Relaxed structures from a DFT study of gaseous SO(OH); name: hydroxooxosulfur

They can include metastable forms and fragments. An ion may have rearranged or come apart. Learned potentials proposed many of the starting structures.

The neutral form of SO(OH) (1 H, 2 O and 1 S atoms, doublet), relaxed in ωB97X-D3(BJ):
4
pbc="F F F"
S -0.072 -0.354 -0.894
O -1.399 0.125 -0.493
O 0.939 -0.186 0.372
H 0.533 0.416 1.014

The cation of SO(OH) (1 H, 2 O and 1 S atoms, charge +1, singlet), relaxed in ωB97X-D3(BJ):
4
pbc="F F F"
S 0.02 -0.349 -0.84
O -1.329 0.032 -0.742
O 0.856 -0.056 0.396
H 0.453 0.373 1.187

The anion of SO(OH) (1 H, 2 O and 1 S atoms, charge -1, singlet), relaxed in ωB97X-D3(BJ):
4
pbc="F F F"
S 0.035 -0.163 -0.939
O -1.479 -0.018 -0.72
O 0.746 -0.349 0.634
H 0.698 0.529 1.025
